Relaxed structures from a DFT study of the Σ51 (117)[1-10] symmetric tilt grain boundary in fcc Al

They can include metastable forms and reference structures, such as a clean host or a free molecule. Learned potentials proposed many of the starting structures, and made any amorphous part.

One form of the boundary (Al48), relaxed in r2SCAN:
{"group": "Cmcm", "cell": {"a": 2.825, "b": 20.172, "c": 27.49}, "sites": [["Al", "4a", 0, 0, 0], ["Al", "4c", 0, 0.0019, 0.75], ["Al", "4c", 0, 0.2107, 0.25], ["Al", "4c", 0, 0.3613, 0.25], ["Al", "8f", 0, 0.0348, 0.142], ["Al", "8f", 0, 0.0946, 0.6668], ["Al", "8f", 0, 0.1373, 0.5193], ["Al", "8f", 0, 0.1767, 0.1235], ["Al", "8f", 0, 0.2289, 0.6802], ["Al", "8f", 0, 0.2743, 0.5413], ["Al", "8f", 0, 0.3163, 0.101], ["Al", "8f", 0, 0.3859, 0.7012], ["Al", "8f", 0, 0.4122, 0.5619], ["Al", "8f", 0, 0.4499, 0.0813]]}

One form of the boundary (Al48), relaxed in r2SCAN:
{"group": "P2_1/c", "cell": {"a": 2.825, "b": 27.533, "c": 10.184, "beta": 97.97}, "sites": [["Al", "4e", 0.0178, 0.0722, 0.0401], ["Al", "4e", 0.1306, 0.2246, 0.1097], ["Al", "4e", 0.1317, 0.5909, 0.7345], ["Al", "4e", 0.1635, 0.0523, 0.3098], ["Al", "4e", 0.1859, 0.7299, 0.6718], ["Al", "4e", 0.2476, 0.6091, 0.0106], ["Al", "4e", 0.2765, 0.1914, 0.4029], ["Al", "4e", 0.2828, 0.1707, 0.6626], ["Al", "4e", 0.294, 0.029, 0.59], ["Al", "4e", 0.3601, 0.6368, 0.2862], ["Al", "4e", 0.4272, 0.01, 0.8641], ["Al", "4e", 0.4486, 0.1531, 0.9437]]}

One form of the boundary (Al48), relaxed in r2SCAN:
{"group": "Cmc2_1", "cell": {"a": 2.825, "b": 20.172, "c": 27.397}, "sites": [["Al", "4a", 0, 0.0015, 0.4634], ["Al", "4a", 0, 0.0329, 0.8184], ["Al", "4a", 0, 0.0359, 0.6056], ["Al", "4a", 0, 0.0916, 0.1362], ["Al", "4a", 0, 0.0969, 0.294], ["Al", "4a", 0, 0.135, 0.983], ["Al", "4a", 0, 0.1382, 0.4439], ["Al", "4a", 0, 0.1748, 0.8431], ["Al", "4a", 0, 0.1768, 0.587], ["Al", "4a", 0, 0.2102, 0.7117], ["Al", "4a", 0, 0.2287, 0.1421], ["Al", "4a", 0, 0.2338, 0.2846], ["Al", "4a", 0, 0.2729, 0.0055], ["Al", "4a", 0, 0.2752, 0.4236], ["Al", "4a", 0, 0.3149, 0.8624], ["Al", "4a", 0, 0.319, 0.565], ["Al", "4a", 0, 0.3486, 0.7143], ["Al", "4a", 0, 0.3801, 0.2644], ["Al", "4a", 0, 0.3864, 0.1656], ["Al", "4a", 0, 0.4111, 0.0253], ["Al", "4a", 0, 0.415, 0.4012], ["Al", "4a", 0, 0.4487, 0.8807], ["Al", "4a", 0, 0.4512, 0.5459], ["Al", "4a", 0, 0.4894, 0.7212]]}

The cleaved cell (Al48), relaxed in r2SCAN with forces of up to 0.12 eV/Å left:
48
Lattice="2.8246 0 0 1.4123 10.086 0 0 0 40.4899" pbc="T T F"
Al 1.412 5.626 7.108
Al 1.412 2.772 7.589
Al 2.825 0.176 7.789
Al 2.825 7.718 8.472
Al 2.825 4.725 9.296
Al 2.825 1.992 9.876
Al 1.412 9.34 10.38
Al 1.412 6.591 10.834
Al 1.412 3.799 11.512
Al 1.412 1.022 12.063
Al 2.825 8.334 12.566
Al 2.825 5.593 13.09
Al 2.825 2.793 13.711
Al 0 -0.001 14.257
Al 1.412 7.326 14.782
Al 1.412 4.579 15.337
Al 1.412 1.787 15.927
Al 2.825 9.075 16.473
Al 2.825 6.391 17.003
Al 2.825 3.59 17.566
Al 2.825 0.699 18.108
Al 1.412 8.166 18.778
Al 1.412 5.45 19.161
Al 1.412 2.352 19.676
Al 1.412 10.035 21.041
Al 2.825 4.238 21.093
Al 2.825 7.286 21.055
Al 1.412 2.262 22.354
Al 1.412 5.514 22.96
Al 1.412 8.195 23.328
Al 2.825 0.706 24.005
Al 2.825 3.575 24.446
Al 2.825 6.392 25.13
Al 2.825 9.073 25.648
Al 1.412 1.787 26.171
Al 1.412 4.549 26.707
Al 1.412 7.342 27.346
Al 2.825 0.027 27.855
Al 2.825 2.785 28.401
Al 2.825 5.537 28.939
Al 2.825 8.35 29.559
Al 1.412 0.998 30.08
Al 1.412 3.745 30.623
Al 1.412 6.5 31.134
Al 1.412 9.311 31.869
Al 2.825 1.96 32.347
Al 2.825 4.712 32.867
Al 2.825 7.429 33.382

The cleaved cell (Al48), relaxed in r2SCAN with forces of up to 0.13 eV/Å left:
48
Lattice="2.8246 0 0 1.4123 10.086 0 0 0 40.4899" pbc="T T F"
Al 2.854 8.206 6.926
Al 1.414 5.783 7.75
Al 1.418 2.772 8.253
Al 0.034 0.146 8.4
Al 2.82 7.584 9.516
Al 2.823 4.722 9.944
Al 2.825 1.97 10.554
Al 1.411 9.351 11.096
Al 1.409 6.51 11.659
Al 1.411 3.768 12.188
Al 1.411 1.009 12.765
Al 2.822 8.314 13.278
Al 2.823 5.524 13.87
Al 2.823 2.772 14.427
Al 1.41 10.072 14.978
Al 1.41 7.311 15.499
Al 1.411 4.545 16.119
Al 1.411 1.782 16.653
Al 2.823 9.065 17.185
Al 2.823 6.382 17.722
Al 2.823 3.552 18.36
Al 2.823 0.685 18.816
Al 1.41 8.173 19.51
Al 1.411 5.473 19.877
Al 1.411 2.236 20.476
Al 2.823 4.215 21.755
Al 2.823 7.286 21.792
Al 1.411 10.033 21.816
Al 1.411 2.324 23.15
Al 1.411 5.458 23.665
Al 1.41 8.164 24.064
Al 2.823 0.689 24.727
Al 2.823 3.578 25.254
Al 2.823 6.366 25.84
Al 2.823 9.059 26.376
Al 1.411 1.769 26.898
Al 1.411 4.576 27.499
Al 1.411 7.322 28.061
Al 2.823 0.009 28.587
Al 2.823 2.773 29.119
Al 2.823 5.558 29.734
Al 2.823 8.309 30.272
Al 1.411 0.972 30.805
Al 1.411 3.717 31.323
Al 1.411 6.528 32.034
Al 1.411 9.289 32.526
Al 2.824 1.932 33.07
Al 2.823 4.656 33.564
